Relaxed point defects in CuAlTe2 (I-42d)

Each is one defect in a periodic cell, named by the atoms that it adds and removes. Nearby atoms may have rearranged, and its site needn't be the most stable one. Unless it was free, the lattice is the bulk crystal's, which may come from another functional.

Sb in place of one Te atom (Al24Cu24SbTe47, charge -1), relaxed in r2SCAN:
96
Lattice="-9.0632 -9.0632 -6.0031 9.0632 -9.0632 -6.0031 6.0421 -6.0421 12.0063" pbc="T T T"
Sb 1.367 -16.61 -10.507
Cu 0.009 -15.116 -9.004
Te -1.525 -16.562 -7.494
Te 1.501 -13.643 -7.499
Cu 3.019 -15.122 -6.018
Al -6.037 -12.054 -5.998
Al 0.013 -12.082 -6.006
Al 6.034 -12.086 -5.989
Cu -3.04 -9.066 -6.005
Cu 3.026 -9.061 -6.002
Te 4.487 -19.641 -4.506
Te 1.56 -16.629 -4.507
Te -1.557 -13.589 -4.502
Te 4.466 -13.609 -4.507
Te -4.478 -10.579 -4.486
Te 1.559 -10.564 -4.494
Te 7.605 -10.581 -4.52
Te -1.575 -7.554 -4.502
Te 4.492 -7.548 -4.504
Al -6.109 -9.004 -3.07
Cu 3.028 -18.129 -2.999
Al 0.005 -15.11 -3.013
Al 6.039 -15.106 -3.01
Cu -3.017 -12.083 -2.993
Cu 3.024 -12.085 -3.003
Cu 9.064 -12.072 -3
Al -0.006 -9.054 -3.001
Al 6.066 -9.064 -3.012
Cu -3.038 -6.044 -2.997
Cu 3.024 -6.042 -3.002
Te 1.514 -19.596 -1.502
Te 4.536 -16.664 -1.497
Te 1.512 -13.552 -1.503
Te -4.527 -13.548 -1.495
Te 7.549 -13.549 -1.511
Te -1.507 -10.617 -1.492
Te 4.536 -10.614 -1.508
Te 10.587 -10.625 -1.498
Te -4.534 -7.528 -1.507
Te 1.51 -7.499 -1.497
Te -1.517 -4.571 -1.505
Te 4.528 -4.571 -1.496
Al 3.045 -21.146 0.002
Cu 0.006 -18.128 -0.003
Cu 6.047 -18.149 -0.009
Al -3.017 -15.102 0.011
Al 3.022 -15.11 0.004
Al 9.054 -15.106 0.001
Cu 0.002 -12.09 0.003
Cu 6.047 -12.08 -0.005
Al 3.023 -9.063 0.002
Al 9.07 -9.073 -0.027
Al -3.03 -9.047 0
Cu -0.002 -6.029 -0.001
Cu 6.035 -6.039 0.007
Te 4.58 -19.634 1.518
Te 1.446 -16.601 1.501
Te 7.501 -16.63 1.496
Te -1.465 -13.589 1.512
Te 4.59 -13.595 1.493
Te 10.621 -13.604 1.498
Te 1.466 -10.573 1.5
Te 7.508 -10.569 1.498
Te -1.453 -7.547 1.499
Te 4.575 -7.55 1.513
Te 1.463 -4.519 1.496
Al 9.068 -18.154 2.993
Al 3.014 -18.123 2.988
Cu 0.001 -15.093 3.02
Cu 6.043 -15.116 2.999
Cu 12.078 -15.112 3
Al -3.019 -12.071 3.026
Al 3.016 -12.101 3.006
Al 9.065 -12.087 2.995
Cu 0.008 -9.055 2.998
Cu 6.043 -9.066 3.004
Al 3.013 -6.03 3.005
Te -1.522 -16.566 4.498
Te 4.525 -16.573 4.504
Te 10.566 -16.578 4.499
Te 13.588 -13.651 4.492
Te 1.51 -13.619 4.508
Te 7.552 -13.646 4.499
Te -1.488 -10.527 4.492
Te 4.526 -10.527 4.501
Te 1.513 -7.595 4.506
Te 7.555 -7.596 4.504
Cu -3.006 -15.093 6.007
Al 6.034 -12.092 6.004
Cu 3.022 -9.059 6.007
Cu 3.022 -3.023 6.004
Al -0.063 -12.139 6.07
Te 1.564 -10.571 7.49
Te 7.603 -10.583 7.492
Te 4.489 -7.554 7.507
Al 6.055 -9.065 9.007

Sb in place of one Te atom (Al24Cu24SbTe47, charge +1), relaxed in r2SCAN:
96
Lattice="-9.0632 -9.0632 -6.0031 9.0632 -9.0632 -6.0031 6.0421 -6.0421 12.0063" pbc="T T T"
Sb 1.39 -16.593 -10.503
Cu -0.066 -15.11 -9.019
Te 1.524 -13.684 -7.551
Te -1.522 -16.584 -7.494
Cu -3.012 -15.091 -6.004
Cu 3.021 -15.112 -6.01
Al -6.016 -12.065 -5.978
Al 0.001 -12.095 -6.027
Al 6.028 -12.102 -6.008
Cu 9.014 -9.05 -5.981
Te 4.486 -19.623 -4.514
Te 1.56 -16.614 -4.502
Te -1.544 -13.594 -4.505
Te 4.468 -13.606 -4.503
Te -4.448 -10.575 -4.489
Te 1.566 -10.583 -4.522
Te 7.583 -10.594 -4.485
Te -1.556 -7.547 -4.506
Te 4.475 -7.545 -4.506
Al -6.077 -9.047 -3.059
Cu 3.029 -18.119 -3.006
Al 0.008 -15.102 -2.995
Al 6.043 -15.107 -2.996
Cu -3.008 -12.082 -3.001
Cu 3.028 -12.075 -3.014
Cu 9.077 -12.08 -2.994
Al 0.005 -9.064 -3.012
Al 6.02 -9.064 -3.003
Cu -3.016 -6.041 -2.998
Cu 3.029 -6.031 -3.006
Te 1.51 -19.573 -1.513
Te 4.532 -16.666 -1.497
Te -4.517 -13.535 -1.5
Te 1.519 -13.533 -1.507
Te 7.556 -13.538 -1.5
Te -1.494 -10.621 -1.503
Te 4.526 -10.628 -1.501
Te 10.594 -10.636 -1.49
Te -4.535 -7.504 -1.51
Te 1.515 -7.496 -1.514
Te -1.499 -4.577 -1.505
Te 4.532 -4.57 -1.5
Cu 0.01 -18.119 -0.003
Cu 6.055 -18.135 -0.011
Al -3.004 -15.094 -0.007
Al 3.025 -15.087 -0.003
Al 9.069 -15.101 -0.003
Cu -6.029 -12.087 0.006
Cu 0.014 -12.08 -0.001
Cu 6.046 -12.076 0.001
Al -3.014 -9.054 -0.016
Al 3.023 -9.053 -0.006
Al 9.079 -9.083 0.003
Cu 0.013 -6.037 -0.001
Te 4.549 -19.601 1.5
Te 1.448 -16.59 1.491
Te 7.505 -16.617 1.492
Te -1.45 -13.584 1.494
Te 4.585 -13.582 1.498
Te 10.635 -13.591 1.51
Te 1.469 -10.564 1.497
Te 7.503 -10.572 1.505
Te -1.459 -7.536 1.491
Te 4.596 -7.549 1.49
Te 1.471 -4.524 1.5
Al 2.996 -18.089 3.004
Al 9.081 -18.131 2.973
Cu 0.01 -15.087 3.005
Cu 6.055 -15.093 2.988
Cu 12.095 -15.108 3.005
Al -2.997 -12.052 2.988
Al 3.026 -12.072 3.011
Al 9.061 -12.08 3.005
Cu 6.042 -9.059 3.001
Cu 0.014 -9.041 2.984
Al 3.04 -6.028 2.996
Te 4.544 -16.554 4.492
Te 10.571 -16.565 4.504
Te -1.488 -16.509 4.547
Te 1.52 -13.63 4.503
Te 7.554 -13.636 4.508
Te 13.599 -13.608 4.499
Te -1.489 -10.496 4.48
Te 4.539 -10.506 4.509
Te 1.522 -7.589 4.493
Te 7.558 -7.599 4.5
Cu 3.018 -15.102 5.998
Cu 9.062 -15.099 6.003
Al -0.031 -12.096 6.031
Al 6.048 -12.066 6.012
Al 12.065 -12.065 6.005
Cu 3.024 -9.043 6.003
Te 1.589 -10.562 7.488
Te 7.612 -10.548 7.517
Te 4.496 -7.537 7.504
Al 6.051 -9.034 9.024

Sb in place of one Te atom (Al24Cu24SbTe47, atomic moments summing to 0.7 μB), relaxed in r2SCAN:
96
Lattice="-9.0632 -9.0632 -6.0031 9.0632 -9.0632 -6.0031 6.0421 -6.0421 12.0063" pbc="T T T"
Sb 1.396 -16.602 -10.506
Cu -0.051 -15.117 -9.016
Te -1.525 -16.583 -7.489
Te 1.519 -13.68 -7.539
Cu -3.02 -15.096 -6
Cu 3.027 -15.118 -6.01
Al -6.019 -12.067 -5.981
Al 0.005 -12.098 -6.024
Al 6.033 -12.096 -6.002
Cu 9.021 -9.053 -5.99
Te 4.488 -19.628 -4.509
Te 1.56 -16.619 -4.505
Te -1.548 -13.595 -4.504
Te 4.473 -13.606 -4.503
Te -4.459 -10.575 -4.486
Te 1.559 -10.581 -4.515
Te 7.588 -10.592 -4.486
Te -1.56 -7.551 -4.506
Te 4.482 -7.548 -4.504
Cu 3.027 -18.122 -3.003
Al 0.007 -15.106 -3.001
Al 6.044 -15.107 -2.999
Cu -3.008 -12.083 -2.998
Cu 3.025 -12.08 -3.009
Cu 9.073 -12.087 -2.991
Al 0 -9.064 -3.008
Al 6.031 -9.065 -3.001
Al -6.08 -9.041 -3.049
Cu -3.02 -6.042 -2.999
Cu 3.022 -6.039 -3.004
Te 1.509 -19.58 -1.508
Te 4.533 -16.665 -1.499
Te -4.52 -13.54 -1.499
Te 1.514 -13.54 -1.505
Te 7.553 -13.546 -1.498
Te -1.5 -10.619 -1.497
Te 4.527 -10.624 -1.5
Te 10.593 -10.639 -1.491
Te -4.532 -7.513 -1.51
Te 1.51 -7.501 -1.507
Te -1.503 -4.574 -1.503
Te 4.53 -4.572 -1.501
Al 3.011 -21.134 0.001
Cu 0.006 -18.122 -0.002
Cu 6.055 -18.137 -0.013
Al -3.011 -15.097 0
Al 3.025 -15.097 -0.003
Al 9.067 -15.106 0
Cu -6.031 -12.089 0.008
Cu 0.007 -12.085 0
Cu 6.045 -12.078 0
Al -3.019 -9.052 -0.008
Al 3.023 -9.057 -0.002
Al 9.08 -9.083 -0.005
Cu 0.006 -6.035 0
Te 4.558 -19.61 1.495
Te 1.45 -16.596 1.495
Te 7.507 -16.621 1.495
Te -1.458 -13.587 1.501
Te 4.584 -13.588 1.495
Te 10.628 -13.597 1.508
Te 1.469 -10.569 1.496
Te 7.507 -10.572 1.503
Te -1.46 -7.54 1.494
Te 4.585 -7.549 1.502
Te 1.471 -4.527 1.499
Al 3.004 -18.103 3
Al 9.08 -18.137 2.98
Cu 0.008 -15.087 3.008
Cu 6.05 -15.101 2.991
Cu 12.088 -15.111 3.003
Al -3.001 -12.053 2.999
Al 3.025 -12.081 3.004
Al 9.063 -12.083 3.003
Cu 6.044 -9.063 3.001
Cu 0.014 -9.043 2.984
Al 3.03 -6.031 3.003
Te 4.54 -16.564 4.495
Te 10.569 -16.569 4.506
Te -1.493 -16.527 4.536
Te 1.522 -13.629 4.501
Te 7.552 -13.638 4.505
Te 13.591 -13.615 4.492
Te -1.484 -10.504 4.482
Te 4.535 -10.516 4.503
Te 1.519 -7.593 4.498
Te 7.556 -7.597 4.502
Cu 3.015 -15.108 5.998
Cu 9.06 -15.1 6.005
Al -0.031 -12.107 6.03
Al 6.042 -12.074 6.009
Cu 3.026 -9.051 6.003
Te 1.579 -10.569 7.489
Te 7.605 -10.558 7.512
Te 4.495 -7.546 7.506
Al 6.052 -9.042 9.022

Cd in place of one Al atom (Al11CdCu12Te24, charge -1), loosely relaxed in r2SCAN:
48
Lattice="3.0211 -9.0632 -6.0031 3.0211 9.0632 -6.0031 9.0632 -3.0211 6.0031" pbc="T T T"
Cu 6.055 -3.059 -9.048
Al 9.07 -0.044 -9.028
Te 7.629 -1.652 -7.613
Te 4.443 1.641 -7.604
Te 4.533 -4.48 -7.513
Al 6.043 -6.045 -6.01
Cu 9.057 -3.041 -6.012
Cu 15.083 -3.015 -5.97
Cd 6.04 -0.006 -5.999
Al 12.047 -0.004 -6.013
Al 6.049 6.017 -6.001
Te 4.49 -7.549 -4.501
Te 7.586 -4.528 -4.502
Te 13.626 -4.531 -4.482
Te 10.484 -1.511 -4.528
Te 4.509 4.489 -4.513
Te 4.379 -1.597 -4.402
Te 7.705 1.575 -4.399
Cu 3.005 -6.016 -3.038
Cu 9.06 -6.037 -3.002
Al 5.997 -3.04 -2.99
Al 12.062 -2.98 -3.019
Cu 9.109 0.001 -2.957
Al 6.098 3.023 -2.994
Al 12.086 3.02 -2.994
Cu 2.985 -0.014 -2.947
Te 10.569 -10.616 -1.496
Te 7.538 -7.51 -1.522
Te 4.529 -4.622 -1.482
Te 10.578 -4.571 -1.513
Te 1.482 -1.475 -1.453
Te 7.562 -1.481 -1.515
Te 4.538 1.475 -1.512
Te 10.59 1.478 -1.467
Te 7.573 4.593 -1.479
Cu 12.069 -6.058 -0.007
Cu 6.073 -6.036 0.027
Al 9.08 -3.014 -0.005
Cu 6.064 0.007 -0.03
Cu 12.077 -0.006 0.006
Al 9.07 3.032 0.001
Te 10.585 -7.548 1.468
Te 7.53 -4.512 1.507
Te 4.612 -1.513 1.46
Te 10.629 -1.51 1.516
Te 7.505 1.514 1.495
Cu 6.045 -3.016 2.997
Al 9.062 0.002 3.002

Cd in place of one Al atom (Al11CdCu12Te24, atomic moments summing to 0.8 μB), loosely relaxed in r2SCAN:
48
Lattice="3.0211 -9.0632 -6.0031 3.0211 9.0632 -6.0031 9.0632 -3.0211 6.0031" pbc="T T T"
Cu 6.051 -3.065 -9.056
Al 9.074 -0.037 -9.025
Te 7.618 -1.657 -7.625
Te 4.457 1.646 -7.607
Te 4.538 -4.477 -7.512
Al 6.043 -6.045 -6.003
Cu 9.048 -3.036 -6.022
Cu 15.086 -3.016 -5.981
Cd 6.044 -0.011 -5.977
Al 12.05 -0.004 -6.01
Al 6.056 6.024 -5.992
Te 4.484 -7.551 -4.505
Te 7.589 -4.52 -4.503
Te 13.637 -4.524 -4.486
Te 10.478 -1.512 -4.531
Te 4.508 4.486 -4.517
Te 4.375 -1.603 -4.408
Te 7.708 1.588 -4.401
Cu 3.001 -6.016 -3.046
Cu 9.058 -6.037 -3.013
Al 5.999 -3.037 -2.977
Al 12.059 -2.985 -3.01
Cu 2.988 -0.017 -2.953
Cu 9.101 0 -2.962
Al 6.09 3.024 -2.972
Al 12.09 3.023 -2.987
Te 10.567 -10.622 -1.498
Te 7.545 -7.502 -1.525
Te 4.523 -4.627 -1.484
Te 10.571 -4.578 -1.516
Te 1.492 -1.47 -1.454
Te 7.566 -1.475 -1.509
Te 4.532 1.468 -1.511
Te 10.583 1.472 -1.473
Te 7.581 4.603 -1.478
Cu 12.068 -6.059 -0.015
Cu 6.071 -6.038 0.016
Al 9.082 -3.018 0.007
Cu 6.06 0.004 -0.033
Cu 12.079 -0.011 -0.002
Al 9.067 3.031 0.022
Te 10.591 -7.542 1.464
Te 7.523 -4.519 1.505
Te 4.62 -1.509 1.465
Te 10.635 -1.508 1.516
Te 7.499 1.504 1.496
Cu 6.047 -3.018 2.993
Al 9.061 0.003 3.012

Hg in place of one Al atom (Al11Cu12HgTe24, charge -1), relaxed in r2SCAN:
48
Lattice="3.0211 -9.0632 -6.0031 3.0211 9.0632 -6.0031 9.0632 -3.0211 6.0031" pbc="T T T"
Cu 6.055 -3.061 -9.051
Al 9.068 -0.044 -9.027
Te 7.63 -1.662 -7.62
Te 4.442 1.647 -7.609
Te 4.533 -4.48 -7.512
Al 6.043 -6.045 -6.01
Cu 9.057 -3.042 -6.017
Cu 15.083 -3.015 -5.97
Hg 6.043 -0.006 -5.991
Al 12.044 -0.005 -6.014
Al 6.051 6.016 -6.001
Te 4.49 -7.548 -4.501
Te 7.585 -4.526 -4.503
Te 13.627 -4.531 -4.483
Te 10.483 -1.513 -4.53
Te 4.509 4.487 -4.514
Te 4.366 -1.601 -4.394
Te 7.718 1.58 -4.392
Cu 3.003 -6.015 -3.04
Cu 9.059 -6.035 -3.002
Al 5.996 -3.04 -2.99
Al 12.063 -2.981 -3.019
Cu 9.111 0 -2.955
Al 6.098 3.022 -2.993
Al 12.085 3.021 -2.995
Cu 2.983 -0.014 -2.945
Te 10.569 -10.614 -1.496
Te 7.537 -7.51 -1.522
Te 4.529 -4.625 -1.482
Te 10.579 -4.571 -1.512
Te 1.483 -1.476 -1.452
Te 7.561 -1.481 -1.515
Te 4.538 1.475 -1.512
Te 10.592 1.479 -1.467
Te 7.575 4.593 -1.48
Cu 12.069 -6.059 -0.004
Cu 6.075 -6.035 0.03
Al 9.082 -3.012 -0.006
Cu 6.064 0.007 -0.03
Cu 12.078 -0.008 0.003
Al 9.07 3.033 0.002
Te 10.581 -7.548 1.466
Te 7.532 -4.508 1.506
Te 4.611 -1.513 1.459
Te 10.629 -1.509 1.516
Te 7.504 1.515 1.495
Cu 6.046 -3.014 2.997
Al 9.062 0.004 3.002

Hg in place of one Al atom (Al11Cu12HgTe24, charge +1), loosely relaxed in r2SCAN:
48
Lattice="3.0211 -9.0632 -6.0031 3.0211 9.0632 -6.0031 9.0632 -3.0211 6.0031" pbc="T T T"
Cu 6.047 -3.071 -9.075
Te 7.606 -1.664 -7.649
Te 4.47 1.653 -7.62
Te 4.54 -4.468 -7.521
Al 6.04 -6.043 -6.004
Cu 9.033 -3.026 -6.041
Cu 15.087 -3.015 -5.997
Al 12.052 -0.005 -6.013
Al 6.062 6.023 -5.988
Hg 6.056 -0.011 -5.947
Te 4.475 -7.552 -4.516
Te 7.59 -4.513 -4.513
Te 13.645 -4.517 -4.497
Te 10.467 -1.51 -4.541
Te 4.507 4.476 -4.528
Te 4.362 -1.604 -4.419
Te 7.727 1.606 -4.403
Cu 2.99 -6.019 -3.062
Al 6.054 -9.089 -3.026
Cu 9.052 -6.036 -3.031
Al 6.001 -3.032 -2.971
Al 12.055 -2.988 -3.011
Cu 2.988 -0.018 -2.962
Cu 9.097 0.002 -2.968
Al 6.083 3.027 -2.961
Al 12.093 3.024 -2.982
Te 10.566 -10.625 -1.507
Te 7.549 -7.492 -1.531
Te 4.52 -4.634 -1.497
Te 10.563 -4.582 -1.526
Te 1.501 -1.467 -1.459
Te 7.571 -1.469 -1.513
Te 4.531 1.461 -1.515
Te 10.578 1.468 -1.479
Te 7.582 4.617 -1.484
Cu 12.067 -6.056 -0.025
Cu 6.071 -6.036 0.002
Al 9.084 -3.018 0.014
Cu 6.059 0.002 -0.04
Cu 12.084 -0.019 -0.02
Al 9.062 3.037 0.032
Te 10.593 -7.536 1.455
Te 7.518 -4.524 1.502
Te 4.626 -1.507 1.462
Te 10.646 -1.505 1.509
Te 7.494 1.503 1.489
Cu 6.047 -3.018 2.984
Al 9.061 0.005 3.013

Hg in place of one Al atom (Al11Cu12HgTe24, atomic moments summing to 0.8 μB), loosely relaxed in r2SCAN:
48
Lattice="3.0211 -9.0632 -6.0031 3.0211 9.0632 -6.0031 9.0632 -3.0211 6.0031" pbc="T T T"
Cu 6.051 -3.067 -9.058
Al 9.072 -0.035 -9.027
Te 7.614 -1.661 -7.632
Te 4.458 1.648 -7.614
Te 4.538 -4.476 -7.512
Al 6.044 -6.044 -6.004
Cu 9.044 -3.034 -6.028
Cu 15.087 -3.014 -5.981
Hg 6.045 -0.013 -5.957
Al 12.049 -0.006 -6.014
Al 6.057 6.023 -5.993
Te 4.484 -7.55 -4.505
Te 7.588 -4.519 -4.504
Te 13.639 -4.524 -4.487
Te 10.477 -1.513 -4.533
Te 4.509 4.484 -4.518
Te 4.36 -1.607 -4.398
Te 7.724 1.594 -4.395
Cu 2.999 -6.016 -3.048
Cu 9.057 -6.035 -3.011
Al 6 -3.037 -2.976
Al 12.058 -2.988 -3.012
Cu 9.103 -0.002 -2.96
Al 6.09 3.024 -2.972
Al 12.091 3.023 -2.988
Cu 2.985 -0.015 -2.949
Te 10.568 -10.621 -1.499
Te 7.543 -7.502 -1.525
Te 4.523 -4.628 -1.485
Te 10.572 -4.578 -1.514
Te 1.491 -1.472 -1.452
Te 7.565 -1.474 -1.508
Te 4.533 1.467 -1.511
Te 10.584 1.472 -1.473
Te 7.581 4.605 -1.479
Cu 12.068 -6.061 -0.012
Cu 6.074 -6.036 0.017
Al 9.083 -3.016 0.005
Cu 6.06 0.005 -0.031
Cu 12.082 -0.015 -0.008
Al 9.066 3.032 0.023
Te 10.588 -7.544 1.463
Te 7.526 -4.516 1.506
Te 4.619 -1.51 1.465
Te 10.635 -1.507 1.515
Te 7.498 1.507 1.497
Cu 6.048 -3.016 2.992
Al 9.061 0.004 3.011

P in place of one Te atom (Al12Cu12PTe23, charge +1), relaxed in r2SCAN:
48
Lattice="3.0211 -9.0632 -6.0031 3.0211 9.0632 -6.0031 9.0632 -3.0211 6.0031" pbc="T T T"
Cu 6.06 -3.016 -8.99
Te 4.479 -4.477 -7.574
Te 7.574 -1.42 -7.638
Te 4.62 1.58 -7.576
Cu 9.408 -2.622 -6.394
Al 5.804 -6.297 -6.287
Cu 3.062 2.997 -6.067
Al 6.065 0.012 -6.019
Al 12.144 -0.017 -5.89
Cu 9.068 3.055 -5.932
Al 5.984 6.12 -5.893
Te 4.495 -1.559 -4.583
Te 13.628 -4.558 -4.482
Te 7.599 1.509 -4.491
Te 4.433 4.527 -4.499
Te 10.527 -1.51 -4.444
Te 7.07 -5.11 -4.221
P 5.099 -6.907 -4.141
Cu 3.289 -6.103 -3.054
Cu 3.023 -0.029 -3.121
Al 6.113 -8.794 -3.035
Al 12.102 -3.025 -2.98
Cu 9.037 0.009 -2.981
Al 6.009 3.02 -3.041
Cu 9.034 6.087 -2.98
Cu 9.084 -6.141 -2.93
Al 5.895 -3.047 -2.92
Te 4.537 1.375 -1.593
Te 10.565 -10.55 -1.525
Te 10.564 -4.595 -1.524
Te 7.536 -1.513 -1.547
Te 1.546 -1.437 -1.527
Te 10.577 1.455 -1.508
Te 7.547 4.541 -1.527
Te 7.628 -7.503 -1.316
Te 4.451 -4.529 -1.328
Cu 11.747 5.742 -0.33
Cu 12.036 -6.086 -0.014
Al 9.042 -3.051 -0.021
Cu 6.038 -0.045 -0.036
Al 9.062 3.005 -0.013
Te 10.625 -1.515 1.425
Te 7.463 1.507 1.442
Te 7.507 -4.502 1.55
Te 4.554 -1.418 1.542
Te 10.699 -7.585 1.577
Al 9.053 0.007 2.899
Al 9.081 -6.052 3.006

Pd in place of one Al atom (Al11Cu12PdTe24, charge -1, atomic moments summing to 1.5 μB), loosely relaxed in r2SCAN:
48
Lattice="3.0211 -9.0632 -6.0031 3.0211 9.0632 -6.0031 9.0632 -3.0211 6.0031" pbc="T T T"
Cu 6.04 -0.007 -11.994
Cu 6.065 -3.057 -9.029
Al 9.016 -0.07 -8.963
Cu 6.011 2.994 -8.991
Te 4.524 -4.494 -7.508
Te 7.474 -1.586 -7.511
Te 4.54 1.529 -7.506
Al 6.048 -6.059 -6.011
Cu 9.007 -2.993 -6.038
Al 12.046 -0.016 -6.005
Cu 3.054 3.001 -6.04
Al 6.055 6.026 -5.997
Pd 6.07 0.042 -5.924
Te 4.49 -7.563 -4.494
Te 7.585 -4.53 -4.504
Te 13.64 -4.534 -4.49
Te 4.436 -1.545 -4.545
Te 10.487 -1.518 -4.511
Te 7.678 1.577 -4.464
Te 4.509 4.501 -4.509
Cu 9.05 -6.041 -3.003
Al 5.979 -3.002 -3.039
Al 12.087 -2.983 -2.99
Cu 3.038 -0.039 -3.016
Cu 9.081 0.03 -2.993
Al 6.125 3.018 -3.011
Te 10.572 -10.622 -1.497
Te 7.537 -7.519 -1.511
Te 4.53 -4.6 -1.497
Te 10.572 -4.587 -1.51
Te 1.519 -1.466 -1.493
Te 7.548 -1.467 -1.524
Te 4.545 1.469 -1.527
Te 10.588 1.476 -1.483
Te 7.555 4.62 -1.468
Cu 12.059 -6.075 0.025
Cu 6.076 -6.02 0.023
Al 9.077 -3.008 -0.02
Cu 6.047 -0.002 -0.018
Al 9.064 3.042 0.007
Te 10.599 -7.587 1.504
Te 7.536 -4.503 1.506
Te 4.586 -1.505 1.495
Te 10.636 -1.502 1.492
Te 7.503 1.511 1.495
Al 9.072 -6.041 3.002
Cu 6.043 -3.02 2.999
Al 9.064 -0.005 2.997

Pd in place of one Al atom (Al11Cu12PdTe24, charge +1, atomic moments summing to 1.5 μB), loosely relaxed in r2SCAN:
48
Lattice="3.0211 -9.0632 -6.0031 3.0211 9.0632 -6.0031 9.0632 -3.0211 6.0031" pbc="T T T"
Cu 6.042 0 -12.003
Cu 6.056 -3.052 -9.025
Al 9.057 -0.034 -8.996
Cu 6.019 3.024 -9.019
Te 4.535 -4.475 -7.492
Te 7.532 -1.598 -7.54
Te 4.569 1.584 -7.524
Al 6.046 -6.05 -5.991
Cu 3.021 -3.008 -5.977
Cu 9.027 -3.015 -6.022
Pd 6.041 -0.024 -6.02
Al 12.078 -0.012 -6.012
Cu 9.053 2.991 -5.98
Te 4.476 -7.561 -4.497
Te 7.596 -4.521 -4.491
Te 13.656 -4.524 -4.498
Te 4.469 -1.508 -4.496
Te 10.501 -1.507 -4.511
Te 7.602 1.501 -4.505
Te 4.495 4.502 -4.513
Cu 9.062 -6.041 -2.999
Al 6.013 -3.01 -2.988
Al 12.098 -2.993 -2.983
Cu 3.013 -0.028 -2.999
Cu 9.058 0.028 -3.007
Al 6.066 3.007 -2.985
Te 10.58 -10.628 -1.509
Te 7.55 -7.508 -1.506
Te 4.525 -4.602 -1.491
Te 10.576 -4.575 -1.504
Te 1.513 -1.461 -1.491
Te 7.559 -1.459 -1.505
Te 4.526 1.456 -1.507
Te 10.568 1.462 -1.503
Te 7.558 4.608 -1.495
Al 3.035 -3.024 0.012
Al 9.059 -3.025 0.002
Cu 6.048 0 -0.019
Cu 12.095 -0.02 -0.03
Al 9.055 3.036 0.032
Te 10.624 -7.549 1.492
Te 7.493 -4.543 1.506
Te 4.606 -1.506 1.49
Te 10.632 -1.512 1.497
Te 7.496 1.506 1.502
Al 9.07 -6.041 3.009
Cu 6.046 -3.023 2.995
Al 9.067 0.008 3.009

Pd in place of one Al atom (Al11Cu12PdTe24, charge +3), relaxed in r2SCAN:
48
Lattice="3.0211 -9.0632 -6.0031 3.0211 9.0632 -6.0031 9.0632 -3.0211 6.0031" pbc="T T T"
Cu 6.049 -3.052 -8.995
Al 9.075 -0.038 -8.975
Cu 6.036 3.016 -9.006
Te 4.543 -4.476 -7.474
Te 7.565 -1.635 -7.493
Te 4.568 1.629 -7.479
Pd 6.043 -0.025 -6.057
Al 6.05 -6.064 -5.97
Cu 9.072 -3.053 -5.998
Cu 3.026 -3.004 -5.976
Cu 9.043 2.993 -6.001
Te 7.579 1.493 -4.554
Te 4.471 -7.587 -4.482
Te 7.612 -4.527 -4.484
Te 13.681 -4.52 -4.493
Te 4.484 -1.471 -4.529
Te 10.523 -1.511 -4.505
Te 4.488 4.527 -4.516
Cu 9.036 0.034 -3.054
Cu 9.073 -6.044 -2.995
Al 6.045 -3 -2.997
Al 12.123 -2.996 -2.966
Cu 3.015 -0.028 -3.014
Al 6.042 3.02 -2.983
Te 10.584 -10.637 -1.511
Te 7.558 -7.504 -1.494
Te 4.528 -4.582 -1.506
Te 10.588 -4.576 -1.501
Te 1.517 -1.45 -1.515
Te 7.562 -1.434 -1.512
Te 4.525 1.446 -1.509
Te 10.549 1.449 -1.53
Te 7.578 4.598 -1.512
Al 9.077 -9.079 -0.005
Al 3.044 -3.003 0.013
Al 9.055 -3.021 -0.008
Cu 0.007 -0.004 -0.004
Cu 6.047 0.006 -0.02
Cu 12.066 0.007 -0.009
Al 9.063 3.032 0.042
Te 10.656 -7.555 1.506
Te 7.48 -4.548 1.496
Te 4.621 -1.496 1.496
Te 10.634 -1.511 1.494
Te 7.497 1.508 1.504
Al 9.068 -6.048 3.001
Cu 6.055 -3.026 2.988
Al 9.066 0.01 3.013

Pd in place of one Al atom (Al11Cu12PdTe24, charge -3), loosely relaxed in r2SCAN:
48
Lattice="3.0211 -9.0632 -6.0031 3.0211 9.0632 -6.0031 9.0632 -3.0211 6.0031" pbc="T T T"
Cu 6.108 -3.054 -9.021
Al 9.014 -0.132 -8.971
Cu 5.963 3.004 -9.002
Te 4.528 -4.479 -7.5
Te 7.514 -1.575 -7.517
Te 4.534 1.543 -7.496
Cu 9.009 -3.015 -6.06
Al 6.042 -6.064 -6.002
Cu 3.012 -3.014 -5.973
Pd 6.016 -0.032 -5.959
Al 12.007 -0.004 -5.989
Cu 3.053 2.989 -6.036
Al 6.054 5.983 -5.995
Cu 15.073 -3.024 -5.944
Cu 9.046 2.976 -5.919
Te 4.493 -7.56 -4.476
Te 7.56 -4.518 -4.502
Te 4.427 -1.524 -4.477
Te 10.453 -1.524 -4.524
Te 7.619 1.455 -4.479
Te 4.524 4.468 -4.497
Te 13.614 -4.531 -4.443
Cu 9.033 -6.026 -2.989
Al 5.906 -3.011 -3.03
Al 12.092 -2.898 -2.967
Cu 3.002 -0.058 -2.964
Cu 9.08 0.04 -2.968
Al 6.17 2.964 -3.041
Al 12.083 3.009 -2.983
Te 10.56 -10.608 -1.482
Te 7.513 -7.527 -1.521
Te 4.522 -4.653 -1.476
Te 10.578 -4.561 -1.512
Te 7.552 -1.503 -1.529
Te 4.535 1.473 -1.524
Te 10.586 1.474 -1.453
Te 7.56 4.592 -1.471
Te 1.48 -1.486 -1.437
Al 9.071 -3.019 -0.004
Cu 6.067 0.002 -0.038
Al 9.078 3.055 0.006
Te 10.573 -7.556 1.474
Te 7.525 -4.531 1.511
Te 4.61 -1.524 1.454
Te 10.63 -1.511 1.517
Te 7.504 1.52 1.502
Cu 6.044 -3.023 3.003
Al 9.069 0 3.008
